Relaxed structures: F-43m AlP(100) on I4/mmm BaO2(001)

2 cells of AlP(100) on 2 of BaO2(001), with [001] along [110]; the film is strained by −1.9% and −1.9% in the plane and +1.8% along its normal. The learned potential PET-MAD placed the film on the substrate, for up to three pairs of terminations. DFT then relaxed up to 6 Å on each side of the interface, with the rest of the substrate held and the rest of the film rigid, and the same atoms of each slab alone.

The interface (14 Al, 12 Ba, 24 O and 14 P atoms), relaxed in r2SCAN+rVV10:
64
Lattice="3.7904 3.7904 0 -3.7904 3.7904 0 0 0 51.84" pbc="T T F"
O -0.004 3.781 6.685
O -0.004 7.572 6.685
Ba -1.901 5.672 7.444
Ba 1.89 5.672 7.444
O -0.006 3.783 8.179
O -0.006 7.573 8.179
O 1.892 1.897 10.082
O 1.892 5.687 10.082
Ba -0.003 3.784 10.824
Ba -0.003 7.574 10.824
O -1.895 1.895 11.561
O 1.895 1.895 11.561
O 0 0 13.477
O 0 3.79 13.477
Ba -1.895 1.895 14.222
Ba 1.895 1.895 14.222
O 0 0 14.967
O 0 3.79 14.967
O -1.895 1.895 16.884
O 1.895 1.895 16.884
Ba 0 0 17.629
Ba 0 3.79 17.629
O -1.895 1.895 18.374
O 1.895 1.895 18.374
O 0 0 20.29
O 0 3.79 20.29
Ba 1.885 1.896 21.036
Ba -1.887 1.896 21.137
O 0.011 3.822 21.754
O 0.01 7.551 21.754
O -1.752 1.899 23.598
O 1.87 1.899 23.692
Ba 0.044 3.863 24.451
Ba 0.044 7.515 24.451
O 1.811 1.899 25.155
O 1.337 5.691 25.99
Al -1.572 1.902 27.402
P 2.89 3.684 28.377
P -0.901 3.911 28.377
Al -2.795 3.831 29.787
Al 0.995 3.763 29.787
P 0.974 1.902 31.23
P 0.984 5.692 31.183
Al -0.931 1.902 32.595
Al -0.901 5.693 32.592
P -0.914 3.797 33.992
P 2.876 3.797 33.992
Al -2.809 3.797 35.383
Al 0.981 3.797 35.383
P 0.981 1.902 36.774
P 0.981 5.692 36.774
Al -0.914 1.902 38.164
Al -0.914 5.692 38.164
P -0.914 3.797 39.555
P 2.876 3.797 39.555
Al 0.98 3.804 40.931
Al -2.809 3.803 40.956
P 0.979 1.924 42.331
P 0.978 5.681 42.331
Al -0.916 1.908 43.742
Al -0.916 5.699 43.745
P -1.197 3.802 45.178
Al 0.976 3.8 45.202
P 3.15 3.802 45.182

The strained slab of F-43m AlP(100) alone (14 Al and 14 P atoms), relaxed in r2SCAN+rVV10:
28
Lattice="3.7904 3.7904 0 -3.7904 3.7904 0 0 0 30.24" pbc="T T F"
Al -0.892 1.905 6.612
P 2.9 3.514 6.686
P -0.89 4.087 6.686
Al -2.785 3.801 8.134
Al 1.005 3.8 8.134
P 0.992 1.905 9.546
P 1.015 5.695 9.546
Al -0.892 1.904 10.944
Al -0.892 5.694 10.931
P -0.894 3.799 12.331
P 2.896 3.799 12.331
Al -2.789 3.799 13.721
Al 1.001 3.799 13.721
P 1.001 1.904 15.112
P 1.001 5.694 15.112
Al -0.894 1.904 16.503
Al -0.894 5.694 16.503
P -0.894 3.799 17.893
P 2.896 3.799 17.893
Al -2.789 3.804 19.294
Al 1 3.805 19.269
P 0.999 1.926 20.669
P 0.998 5.683 20.669
Al -0.896 1.909 22.081
Al -0.896 5.7 22.083
P -1.177 3.804 23.516
Al 0.996 3.801 23.541
P 3.17 3.804 23.521

The interface (14 Al, 12 Ba, 24 O and 14 P atoms), relaxed in r2SCAN+rVV10:
64
Lattice="3.7904 3.7904 0 -3.7904 3.7904 0 0 0 56" pbc="T T F"
O -0.004 3.781 7.574
O -0.004 7.572 7.574
Ba -1.901 5.672 8.332
Ba 1.89 5.672 8.332
O -0.006 3.783 9.068
O -0.006 7.573 9.068
O 1.892 1.897 10.97
O 1.892 5.687 10.97
Ba -0.003 3.784 11.712
Ba -0.003 7.574 11.712
O -1.895 1.895 12.449
O 1.895 1.895 12.449
O 0 0 14.366
O 0 3.79 14.366
Ba -1.895 1.895 15.111
Ba 1.895 1.895 15.111
O 0 0 15.856
O 0 3.79 15.856
O -1.895 1.895 17.772
O 1.895 1.895 17.772
Ba 0 0 18.517
Ba 0 3.79 18.517
O -1.895 1.895 19.262
O 1.895 1.895 19.262
O 0 0 21.179
O 0 3.79 21.179
Ba -1.891 1.894 21.928
Ba 1.892 1.894 21.929
O 0.001 3.798 22.659
O 0 7.571 22.659
O -1.857 1.892 24.581
O 1.86 1.891 24.581
Ba 0.001 3.8 25.343
Ba 0.001 7.563 25.345
O -1.871 1.892 26.062
O 1.874 1.892 26.062
P 0.008 5.659 28.419
Al -1.42 5.643 30.123
Al 1.436 5.643 30.123
P -1.886 3.747 31.435
P 1.902 3.747 31.435
Al 0.008 3.729 32.847
Al 0.008 7.555 32.845
P 0.007 1.851 34.249
P 0.007 5.642 34.23
Al -1.888 5.642 35.634
Al 1.902 5.642 35.634
P -1.888 3.747 37.025
P 1.902 3.747 37.025
Al 0.007 3.747 38.416
Al 0.007 7.537 38.416
P 0.007 1.852 39.806
P 0.007 5.642 39.806
Al -1.888 5.642 41.197
Al 1.902 5.642 41.197
P -1.89 3.748 42.598
P 1.904 3.746 42.566
Al 0.036 3.751 43.962
Al -0.021 7.543 43.969
P 0.001 1.86 45.372
P 0.005 5.643 45.367
Al -1.894 2.33 46.679
Al -1.891 5.186 46.676
P -1.925 3.759 48.38

The strained slab of F-43m AlP(100) alone (14 Al and 14 P atoms), relaxed in r2SCAN+rVV10:
28
Lattice="3.7904 3.7904 0 -3.7904 3.7904 0 0 0 33.6" pbc="T T F"
P 0.006 5.627 6.824
Al -1.422 5.635 8.507
Al 1.434 5.636 8.508
P -1.89 3.741 9.828
P 1.902 3.74 9.828
Al 0.006 3.72 11.237
Al 0.006 7.549 11.239
P 0.006 1.845 12.638
P 0.006 5.634 12.62
Al -1.889 5.634 14.02
Al 1.901 5.634 14.02
P -1.889 3.739 15.411
P 1.901 3.739 15.411
Al 0.006 3.739 16.801
Al 0.006 7.529 16.801
P 0.006 1.844 18.192
P 0.006 5.634 18.192
Al -1.889 5.634 19.583
Al 1.901 5.634 19.583
P -1.891 3.74 20.983
P 1.902 3.739 20.951
Al 0.034 3.743 22.348
Al -0.022 7.535 22.355
P 0 1.852 23.758
P 0.004 5.635 23.753
Al -1.895 2.322 25.065
Al -1.892 5.178 25.061
P -1.927 3.751 26.766
